Relaxed structures: amorphous Fe85B10Si5

A learned potential made each cell by melting and quenching, and DFT then relaxed it at 0 K.

A cell of the glass, with its volume free (10 B, 85 Fe and 5 Si atoms), relaxed in r2SCAN:
100
Lattice="10.4036 0 0 0 10.4036 0 0 0 10.4036" pbc="T T T"
Fe 2.736 1.947 0.026
Fe 7.446 4.369 0.217
Fe 10.183 8.876 0.307
Fe 9.166 2.562 0.361
Fe 1.763 7.066 0.404
Fe 0.46 0.931 0.542
Fe 5.028 3.035 0.477
Fe 3.054 4.938 0.594
B 0.71 5.366 0.662
Fe 2.041 9.502 0.717
Fe 9.145 6.353 0.768
Fe 1.053 3.295 1.002
Fe 6.783 6.695 1.018
Fe 4.23 7.39 0.999
Fe 8.435 0.218 1.16
Fe 6.232 8.982 1.317
B 4.131 1.568 1.62
Fe 6.177 0.958 1.836
Fe 4.04 9.861 1.925
Fe 5.542 4.804 1.999
Fe 7.509 2.973 2.23
Fe 9.622 4.456 2.177
B 7.603 5.219 2.204
Fe 0.21 7.101 2.394
Fe 8.453 8.39 2.361
Fe 2.073 1.161 2.514
Fe 9.816 1.845 2.517
Fe 3.289 3.348 2.515
Fe 1.618 5.283 2.549
Fe 0.233 9.826 2.533
B 5.376 2.751 2.623
Si 2.345 8.106 2.551
Fe 3.811 5.988 2.99
Fe 6.253 6.98 3.404
Fe 4.374 1.213 3.641
Fe 1.053 3.151 3.613
Fe 6.297 9.648 3.624
Fe 8.673 6.263 3.714
Fe 8.575 0.178 3.91
Fe 4.221 8.362 3.87
Fe 6.866 4.559 4.14
Fe 6.722 1.895 4.337
Fe 9.126 3.106 4.526
Fe 4.734 3.567 4.482
Fe 10.359 8.398 4.459
Fe 0.383 0.99 4.578
Fe 2.024 7.034 4.614
Fe 2.254 9.753 4.627
Si 2.569 4.592 4.657
Fe 0.227 5.269 4.674
Fe 7.938 8.246 4.873
Fe 2.742 1.928 5.206
Fe 4.507 6.015 5.268
B 8.689 4.998 5.39
Si 4.619 10.259 5.436
Fe 5.729 8.153 5.747
Fe 7.021 10.35 5.875
Fe 7.105 6.115 6.023
B 5.608 4.438 6.234
Fe 9.423 9.663 6.197
Fe 1.002 3.24 6.262
Fe 7.48 3.517 6.306
Fe 3.438 8.033 6.345
Fe 9.556 6.945 6.376
Fe 9.085 1.688 6.567
Fe 4.923 2.143 6.581
Fe 3.484 4.199 6.719
Fe 1.665 5.868 6.726
Fe 0.91 0.699 6.821
Fe 1.224 8.445 7.066
Fe 9.672 4.624 7.195
Fe 3.089 10.302 7.172
Fe 7.356 8.187 7.504
Fe 5.269 6.118 7.607
B 8.004 10.2 7.65
Fe 6.905 1.537 7.766
B 4.811 8.086 7.773
Fe 5.391 10.056 7.776
Fe 2.738 2.114 7.91
Fe 6.116 3.879 8.301
Fe 9.595 8.772 8.393
Si 8.409 3.136 8.534
B 5.021 2.066 8.811
Fe 0.413 2.453 8.758
Fe 7.789 5.992 8.758
Fe 0.282 6.602 8.809
Fe 3.143 6.597 8.755
Fe 3.913 3.919 8.944
Fe 1.637 4.505 8.894
Fe 1.415 0.023 8.973
Fe 9.204 0.732 9.043
B 1.312 8.373 9.244
Fe 3.456 8.933 9.248
Fe 5.755 7.896 9.49
Fe 7.012 10.101 9.568
Fe 9.792 4.568 9.74
Fe 5.288 5.535 10.021
Fe 4.697 0.45 10.136
Fe 6.951 1.978 10.104
Si 8.051 8.139 10.16

A cell of the glass, with its volume free (10 B, 85 Fe and 5 Si atoms), relaxed in r2SCAN:
100
Lattice="10.4156 0 0 0 10.4156 0 0 0 10.4156" pbc="T T T"
Fe 1.857 1.067 0.249
Fe 5.904 5.393 0.191
Fe 1.879 8.67 0.222
Fe 8.287 9.521 0.249
Fe 2.045 3.816 0.375
Fe 7.344 3.254 0.504
B 4.048 8.914 0.638
Fe 4.64 0.74 0.703
Fe 9.88 7.755 0.711
Fe 4.807 3.204 0.807
Fe 8.13 5.614 1.058
Fe 0.026 10.278 1.209
Fe 0.121 5.32 1.492
Fe 0.391 2.483 1.601
B 2.051 5.72 1.597
Fe 5.452 7.661 1.622
Fe 4.013 5.33 1.655
Si 7.7 7.786 1.819
Fe 3.074 7.536 1.919
Fe 2.968 10.04 2.03
Fe 8.59 1.239 2.056
B 6.302 4.194 2.074
Fe 6.491 9.977 2.051
Fe 3.221 2.177 2.411
Si 0.929 8.531 2.442
Fe 6.259 2.113 2.473
Fe 8.566 3.91 2.646
B 4.771 0.677 2.854
Fe 1.98 4.207 3.035
Fe 8.927 9.368 2.979
Fe 6.724 5.862 3.092
Fe 1.028 0.559 3.194
Fe 9.309 6.793 3.286
B 10.266 4.852 3.504
Fe 4.631 4.116 3.598
Fe 1.328 6.442 3.581
Si 4.575 6.852 3.713
B 8.349 2.242 3.817
Fe 0.082 2.807 4.002
Fe 4.979 9.303 3.96
Fe 2.635 8.603 4.159
Fe 3.268 0.497 4.344
Fe 7.122 0.564 4.325
Fe 6.952 8 4.29
Fe 6.77 3.527 4.5
Fe 4.988 1.904 4.632
Fe 0.23 8.836 4.617
Fe 9.494 0.595 4.839
Fe 2.622 2.917 4.982
Fe 8.583 5.171 4.982
Fe 3.174 5.393 5.031
Fe 0.714 4.843 5.47
Fe 5.927 5.847 5.502
Fe 1.355 0.51 5.61
Fe 8.612 2.578 5.831
Si 9.871 7.034 5.814
Fe 1.872 7.281 5.906
Fe 4.475 7.78 5.993
Fe 8.417 9.056 5.954
Fe 5.772 10.012 6.174
B 7.887 0.638 6.358
Fe 0.608 2.56 6.452
Fe 4.601 3.937 6.481
Fe 6.303 1.965 6.595
Fe 3.215 9.721 6.562
Fe 3.726 1.665 6.795
Fe 7.14 4.184 6.853
Fe 0.516 9.042 6.972
Fe 8.12 6.337 7.235
Fe 9.726 0.764 7.446
Fe 3.442 6.084 7.399
Fe 6.418 8.056 7.528
Fe 9.682 4.227 7.649
Fe 2.166 3.999 7.745
Fe 0.737 6.27 7.71
Si 1.774 0.701 7.96
B 4.576 8.911 7.977
Fe 5.736 5.776 8.089
Fe 2.426 8.152 8.212
Fe 9.128 8.193 8.339
Fe 7.701 10.157 8.312
Fe 5.37 0.61 8.38
Fe 8.033 2.337 8.36
Fe 5.75 3.234 8.847
Fe 0.654 2.472 9.015
Fe 7.706 4.772 9.106
B 0.743 4.62 9.206
B 0.586 7.744 9.231
Fe 3.451 2.269 9.264
Fe 0.268 9.833 9.304
Fe 3.884 4.725 9.396
Fe 3.409 9.997 9.374
Fe 9.658 6.058 9.513
Fe 4.279 7.284 9.678
Fe 7.351 7.267 9.712
Fe 5.838 9.21 9.94
Fe 1.893 6.226 10.005
Fe 9.277 1.314 10.099
Fe 6.848 1.071 10.383
Fe 9.578 3.741 10.352

A cell of the glass, with its volume free (10 B, 85 Fe and 5 Si atoms), relaxed in r2SCAN:
100
Lattice="10.4387 0 0 0 10.4387 0 0 0 10.4387" pbc="T T T"
Fe 2.14 6.097 0.095
Fe 2.461 3.65 0.31
Fe 0.533 2.094 0.356
B 8.991 3.093 0.368
Si 6.88 5.205 0.407
Fe 8.817 0.937 0.558
Fe 4.524 5.077 0.593
Fe 2.051 8.699 0.613
Fe 0.113 4.651 0.791
Fe 4.416 9.574 0.921
Fe 6.861 2.8 1.11
Fe 7.097 9.484 1.171
Fe 5.982 7.2 1.291
B 8.456 4.316 1.514
Fe 8.654 6.369 1.554
Fe 9.378 8.778 1.633
Fe 2.863 1.322 1.824
Fe 0.745 6.872 1.785
Fe 0.396 0.311 1.989
Fe 5.296 1.041 2.058
Fe 2.634 5.314 2.343
Fe 3.789 7.433 2.331
Fe 9.442 2.663 2.446
Fe 1.449 3.088 2.494
Fe 4.133 3.455 2.468
B 4.833 5.685 2.532
B 7.58 7.924 2.455
B 0.864 8.7 2.482
Fe 6.59 4.694 2.637
Fe 7.619 0.902 2.67
Fe 2.672 9.503 2.974
Fe 5.61 9.179 3.185
Si 0.451 5.066 3.255
Fe 5.955 2.669 3.713
Fe 9.691 7.231 3.701
Fe 6.338 6.883 3.769
Fe 1.387 1.124 3.949
B 3.001 2.413 3.868
Fe 8.681 5.03 3.885
Fe 8.064 9.217 3.903
Fe 4.142 0.68 4.129
Fe 1.857 7.142 4.083
Fe 0.138 9.386 4.212
Si 9.305 0.903 4.32
Fe 4.28 5.576 4.484
Fe 8.034 2.841 4.605
Fe 10.431 3.092 4.71
Fe 2.249 4.216 4.656
Fe 4.059 7.988 4.949
Fe 6.716 0.733 5.096
Fe 6.693 4.834 5.169
Fe 2.286 9.726 5.293
Fe 4.444 3 5.427
Fe 0.324 5.677 5.539
Fe 8.287 7.012 5.612
Fe 6.302 8.803 5.571
B 6.059 6.752 5.94
Fe 2.437 1.76 5.976
Fe 0.3 0.543 6.16
Fe 0.773 8.073 6.201
Fe 8.616 9.743 6.264
Fe 4.329 10.225 6.387
Fe 9.027 4.364 6.481
Fe 2.633 6.338 6.515
Fe 8.671 1.776 6.768
Fe 6.462 2.866 6.787
Fe 4.93 5.043 6.839
Si 0.507 2.926 6.911
B 2.948 8.546 6.855
Si 2.861 3.911 6.981
Fe 7.264 5.591 7.472
Fe 4.712 7.561 7.477
Fe 6.381 0.214 7.597
Fe 7.313 8.076 7.615
Fe 9.688 6.559 7.662
Fe 1.893 10.218 7.746
Fe 4.003 1.657 7.885
B 7.938 3.692 8.025
Fe 9.999 8.857 8.038
Fe 10.207 0.896 8.548
Fe 0.989 5.032 8.455
Fe 1.98 7.689 8.539
B 5.796 1.975 8.627
Fe 1.949 2.559 8.693
Fe 3.526 5.31 8.781
Fe 3.912 9.574 8.791
Fe 9.828 3.191 8.907
Fe 5.945 3.956 8.981
Fe 8.166 9.954 9.142
Fe 7.716 2.109 9.225
Fe 5.855 6.366 9.151
Fe 8.718 5.126 9.448
Fe 5.996 8.746 9.52
Fe 8.063 7.477 9.875
Fe 2.362 0.601 10.04
Fe 10.406 7.071 9.988
Fe 3.998 7.458 10.111
Fe 6.053 0.64 10.172
Fe 0.133 9.685 10.175
Fe 4.372 2.361 10.334

A cell of the glass, with its volume free (10 B, 85 Fe and 5 Si atoms), relaxed in r2SCAN:
100
Lattice="10.4217 0 0 0 10.4217 0 0 0 10.4217" pbc="T T T"
Fe 2.901 0.515 0.171
Fe 0.439 1.474 0.534
B 9.29 6.065 0.567
Fe 5.692 6.375 0.561
Fe 2.591 3.218 0.735
Fe 6.804 8.724 0.75
Fe 6.774 2.03 0.755
Fe 0.023 4.31 0.794
Fe 9.384 8.277 0.762
Fe 4.057 8.809 0.868
Fe 5.155 3.973 1.114
Fe 7.749 4.563 1.145
Fe 0.99 6.846 1.158
Fe 4.503 1.668 1.595
Fe 3.511 5.802 1.62
Fe 1.194 9.588 1.776
Fe 7.661 6.779 2.08
Fe 8.794 10.256 2.241
Si 2.338 1.475 2.338
Fe 5.942 10.368 2.256
Fe 9.066 2.817 2.418
B 7.494 1.373 2.623
Fe 9.772 5.653 2.624
Si 5.263 7.817 2.693
Fe 2.579 7.761 2.802
Fe 5.653 5.409 2.906
Fe 0.995 3.263 3
Fe 6.259 2.928 3.095
Fe 3.4 9.928 3.141
Fe 10.219 8.116 3.178
Fe 0.354 0.714 3.324
Fe 1.652 5.527 3.301
Fe 3.601 3.713 3.361
Fe 7.417 8.684 3.394
Fe 7.746 4.808 3.713
B 8.784 1.252 3.858
Fe 4.557 1.475 3.943
Fe 3.879 6.216 4.262
Fe 6.946 0.489 4.396
Fe 1.393 9.24 4.513
Fe 9.918 4.384 4.669
B 0.294 6.334 4.677
Fe 8.704 6.87 4.667
B 3.358 8.38 4.694
Fe 5.153 9.437 4.721
Fe 9.236 9.825 4.742
Fe 2.18 1.482 4.771
Fe 7.964 2.848 5.08
Fe 6.28 6.775 5.074
Fe 10.236 2.057 5.157
Fe 5.806 4.24 5.277
Fe 2.042 7.032 5.493
Fe 1.729 4.317 5.592
B 4.168 0.796 5.84
Fe 3.696 2.891 5.9
Fe 7.361 8.904 5.85
Fe 10.238 8.034 6.04
Fe 5.901 1.842 6.136
Fe 8.053 5.126 6.223
Fe 2.863 9.822 6.313
Fe 0.371 0.015 6.506
Fe 8.122 0.875 6.51
Fe 3.991 5.318 6.505
Fe 4.39 7.806 6.521
Fe 10.377 5.79 6.82
Si 9.798 3.448 6.992
B 9 9.434 6.959
Fe 1.467 2.097 7.076
B 6.349 7.91 7.231
Fe 5.505 10.016 7.182
Fe 8.338 7.25 7.41
Fe 7.523 3.282 7.5
Fe 5.224 3.509 7.698
Fe 1.546 8.262 7.66
Fe 6.176 5.847 7.751
Fe 2.161 5.977 7.836
Fe 3.855 1.213 7.931
Fe 2.841 3.674 8.17
B 4.083 6.719 8.17
Fe 9.557 1.214 8.352
Fe 7.472 9.466 8.424
Fe 1.501 0.251 8.602
Fe 6.669 1.493 8.672
Fe 3.532 9.237 8.705
Fe 8.853 4.991 8.858
Fe 9.827 9.169 8.862
Fe 0.579 3.323 9.08
Fe 5.496 7.957 9.082
B 2.295 2.04 9.334
Fe 0.127 6.706 9.267
Fe 4.288 5.095 9.422
Si 6.588 4.059 9.574
Fe 4.542 2.475 9.774
Fe 7.803 6.953 9.804
Fe 3.038 7.142 9.918
Fe 8.738 2.757 10.004
Si 1.902 5.128 10.035
Fe 5.405 10.41 9.97
Fe 1.415 8.798 10.075
Fe 8.291 0.231 10.383
